Relaxed point defects in Cu2GeSeS2 (Imm2)

Each is one defect in a periodic cell, named by the atoms that it adds and removes. Nearby atoms may have rearranged, and its site needn't be the most stable one. Unless it was free, the lattice is the bulk crystal's, which may come from another functional.

One Se vacancy (Cu16Ge8S16Se7), relaxed in r2SCAN:
47
Lattice="7.6603 0 -5.3781 -15.3206 0 0 0 11.2633 0" pbc="T T T"
Cu -3.775 3.679 -5.315
Cu 3.775 3.679 -5.315
Cu -3.775 7.584 -5.315
Cu 3.775 7.584 -5.315
Ge -7.66 0 -5.047
Ge -3.813 0 -5.04
Ge 0 0 -5.047
Ge 3.813 0 -5.04
S -7.66 1.916 -3.885
S -3.83 1.903 -3.878
S 0 1.908 -3.893
S 3.83 1.903 -3.878
Se -3.827 5.632 -3.883
Se 0 5.632 -3.912
Se 3.827 5.632 -3.883
S -7.66 9.348 -3.885
S -3.83 9.361 -3.878
S 0 9.356 -3.893
S 3.83 9.361 -3.878
Cu -1.909 2.01 -2.656
Cu 1.909 2.01 -2.656
Cu -9.577 2.053 -2.653
Cu -5.744 2.053 -2.653
Cu -9.577 9.21 -2.653
Cu -5.744 9.21 -2.653
Cu -1.909 9.254 -2.656
Cu 1.909 9.254 -2.656
Ge -9.229 5.632 -2.606
Ge -6.091 5.632 -2.606
Ge -1.932 5.632 -2.408
Ge 1.932 5.632 -2.408
Se -13.395 0 -1.213
Se -9.568 0 -1.223
Se -5.753 0 -1.223
Se -1.925 0 -1.213
S -13.361 3.756 -1.182
S -9.582 3.796 -1.23
S -5.738 3.796 -1.23
S -1.96 3.756 -1.182
S -13.361 7.508 -1.182
S -9.582 7.467 -1.23
S -5.738 7.467 -1.23
S -1.96 7.508 -1.182
Cu 0 3.333 -0.252
Cu 0 7.93 -0.252
Cu -7.66 3.61 -0.072
Cu -7.66 7.653 -0.072

One Cu vacancy (Cu15Ge8S16Se8), relaxed in r2SCAN:
47
Lattice="7.6603 0 -5.3781 -15.3206 0 0 0 11.2633 0" pbc="T T T"
Cu -7.66 7.54 -5.334
Ge -3.836 0.005 -5.071
Ge 0 0.011 -5.072
Ge 3.836 0.005 -5.071
Ge -7.66 0.003 -5.021
S -7.66 1.885 -3.923
S -3.819 1.906 -3.906
S 0 1.905 -3.896
S 3.819 1.906 -3.906
Se -7.66 5.517 -3.943
Se -3.841 5.632 -3.936
Se 0 5.639 -3.923
Se 3.841 5.632 -3.936
S -7.66 9.322 -3.914
S -3.83 9.366 -3.904
S 0 9.372 -3.908
S 3.83 9.366 -3.904
Cu -9.56 2.012 -2.722
Cu -5.761 2.012 -2.722
Cu -1.915 2.05 -2.665
Cu 1.915 2.05 -2.665
Cu -9.57 9.26 -2.688
Cu -5.75 9.26 -2.688
Cu -1.913 9.262 -2.683
Cu 1.913 9.262 -2.683
Ge -9.544 5.634 -2.409
Ge -5.777 5.634 -2.409
Ge -1.93 5.594 -2.37
Ge 1.93 5.594 -2.37
Se -13.415 0.001 -1.226
Se -9.58 0.009 -1.24
Se -5.741 0.009 -1.24
Se -1.906 0.001 -1.226
S -9.578 3.739 -1.225
S -5.743 3.739 -1.225
S -13.452 3.76 -1.189
S -1.869 3.76 -1.189
S -13.418 7.516 -1.226
S -9.581 7.523 -1.216
S -5.74 7.523 -1.216
S -1.902 7.516 -1.226
Cu -11.516 3.63 -0.036
Cu -7.66 3.637 -0.002
Cu -3.805 3.63 -0.036
Cu -11.505 7.63 -0.004
Cu -7.66 7.63 -0.002
Cu -3.815 7.63 -0.004
